Relaxed surfaces of InMg8 (C2/m)

Miller indices refer to the conventional cell with roughly a = 5.5 Å, b = 9.5 Å, c = 8.0 Å, beta = 103.3°. A slab's termination, or an adsorbate's site, needn't be the most stable one. Unless it was free, the lattice is the bulk crystal's, which may come from another functional.

A (001) slab (2 In and 16 Mg atoms), relaxed in r2SCAN with the first 6 atoms held:
18
Lattice="5.4729 0 0 2.7164 4.7512 0 0 0 27.327" pbc="T T F"
In 4.558 1.577 12.363
Mg 1.816 3.161 12.363
Mg 4.543 4.744 12.363
Mg 0.906 1.572 14.964
Mg 3.644 3.153 14.973
Mg 6.376 4.745 14.964
Mg 4.561 1.572 7.178
Mg 1.818 3.158 7.158
Mg 4.546 4.74 7.158
Mg 5.472 0.002 9.78
Mg 2.741 1.579 9.781
Mg 5.458 3.156 9.781
Mg 4.557 1.578 17.532
Mg 1.822 3.157 17.545
Mg 4.545 4.736 17.545
Mg 0.913 1.568 20.147
Mg 6.375 4.736 20.147
In 3.649 3.143 20.167

A (001) slab (2 In and 16 Mg atoms), relaxed in r2SCAN:
18
Lattice="5.4729 0 0 2.7164 4.7512 0 0 0 27.3539" pbc="T T F"
Mg 5.46 0.022 7.195
Mg 2.754 1.584 7.197
Mg 5.448 3.146 7.197
In 4.555 1.583 9.85
Mg 1.812 3.164 9.807
Mg 4.543 4.749 9.807
Mg 0.91 1.573 12.398
Mg 3.642 3.156 12.389
Mg 6.373 4.742 12.398
Mg 4.559 1.575 14.965
Mg 1.818 3.159 14.956
Mg 4.545 4.741 14.956
Mg 0.916 1.567 17.547
In 3.646 3.148 17.504
Mg 6.374 4.734 17.547
Mg 2.753 1.585 20.157
Mg 5.447 3.148 20.157
Mg 2.741 4.709 20.159

A (20-1) slab (4 In and 32 Mg atoms), relaxed in r2SCAN:
36
Lattice="9.1656 0 0 4.2756 8.1072 0 0 0 23.7448" pbc="T T F"
Mg 6.158 0.031 7.346
Mg 4.511 2.721 7.305
Mg 2.9 5.432 7.346
In 0.025 0.015 7.847
Mg 7.585 2.742 7.777
Mg 5.963 5.43 7.777
Mg 3.142 0.075 8.234
Mg 1.532 2.745 8.234
Mg 9.062 5.466 8.235
Mg 5.563 1.519 10.035
Mg 3.939 4.212 10.035
Mg 11.457 6.91 10.037
Mg 8.662 1.535 10.513
In 7.032 4.242 10.538
Mg 5.399 6.946 10.513
Mg 2.608 1.573 10.996
Mg 10.125 4.269 10.991
Mg 8.499 6.965 10.991
Mg 4.943 2.981 12.749
Mg 6.591 0.286 12.754
Mg 3.327 5.697 12.754
In 0.518 0.313 13.206
Mg 8.054 3.019 13.232
Mg 6.427 5.715 13.232
Mg 3.612 0.342 13.71
Mg 1.987 3.035 13.71
Mg 9.535 5.751 13.708
Mg 6.019 1.81 15.511
Mg 4.408 4.479 15.511
Mg 11.929 7.195 15.51
In 7.525 4.539 15.898
Mg 9.131 1.813 15.968
Mg 5.863 7.231 15.968
Mg 3.04 1.834 16.44
Mg 10.558 4.523 16.398
Mg 8.926 7.229 16.398

A (130) slab (4 In and 32 Mg atoms), relaxed in r2SCAN:
36
Lattice="8.0044 0 0 -1.8768 9.3153 0 0 0 23.7115" pbc="T T F"
Mg 1.587 0.372 7.318
Mg 0.319 6.57 7.348
Mg 0.935 3.481 7.355
Mg 6.687 1.391 7.777
In 6.081 4.514 7.838
Mg 5.432 7.619 7.775
Mg 3.759 2.441 8.221
Mg 3.134 5.518 8.211
Mg 2.512 8.635 8.201
Mg 1 1.862 10.038
Mg 0.384 4.978 10.045
Mg -0.238 8.09 10.032
Mg 6.08 2.898 10.505
Mg 5.461 6.002 10.505
In 4.84 9.112 10.523
Mg 3.79 0.813 10.958
Mg 3.149 3.92 10.969
Mg 2.545 7.037 10.959
Mg 1.102 0.276 12.742
Mg 0.461 3.384 12.753
Mg -0.171 6.475 12.752
Mg 6.175 1.299 13.206
In 5.538 4.4 13.188
Mg 4.917 7.51 13.207
Mg 3.251 2.335 13.674
Mg 2.612 5.422 13.68
Mg 1.99 8.534 13.667
Mg 0.492 1.755 15.49
Mg -0.138 4.877 15.511
Mg -0.76 7.994 15.5
Mg 5.568 2.805 15.934
Mg 4.947 5.892 15.936
In 4.298 8.998 15.874
Mg 3.316 0.716 16.356
Mg 2.664 3.824 16.393
Mg 2.054 6.942 16.363

A (10-1) slab (5 In and 40 Mg atoms), relaxed in r2SCAN:
45
Lattice="8.6147 0 0 0 9.4678 0 0 0 24.8334" pbc="T T F"
Mg 3.815 0 7.173
Mg 3.859 3.164 7.16
Mg 3.859 6.304 7.16
Mg 1.156 1.585 7.394
Mg 1.156 7.883 7.394
In 1.177 4.734 7.472
Mg 7.023 0 7.663
Mg 7.055 3.171 7.666
Mg 7.055 6.297 7.666
Mg 5.068 1.571 9.604
Mg 5.088 4.734 9.599
Mg 5.068 7.896 9.604
Mg 2.334 3.153 9.945
Mg 2.334 6.315 9.945
In 2.303 0 9.993
Mg 8.202 1.577 10.208
Mg 8.209 4.734 10.203
Mg 8.202 7.891 10.208
Mg 6.251 0 12.119
Mg 6.254 3.162 12.114
Mg 6.254 6.306 12.114
Mg 3.51 1.579 12.417
In 3.51 4.734 12.417
Mg 3.51 7.889 12.417
Mg 0.768 0 12.714
Mg 0.766 3.162 12.719
Mg 0.766 6.306 12.719
Mg 7.433 1.577 14.626
Mg 7.425 4.734 14.63
Mg 7.433 7.891 14.626
In 4.717 0 14.84
Mg 4.685 3.153 14.889
Mg 4.685 6.315 14.889
Mg 1.951 1.571 15.23
Mg 1.932 4.734 15.235
Mg 1.951 7.896 15.23
Mg 8.611 0 17.171
Mg 8.579 3.171 17.168
Mg 8.579 6.297 17.168
Mg 5.863 1.585 17.439
In 5.843 4.734 17.361
Mg 5.863 7.883 17.439
Mg 3.204 0 17.66
Mg 3.16 3.164 17.673
Mg 3.16 6.304 17.673
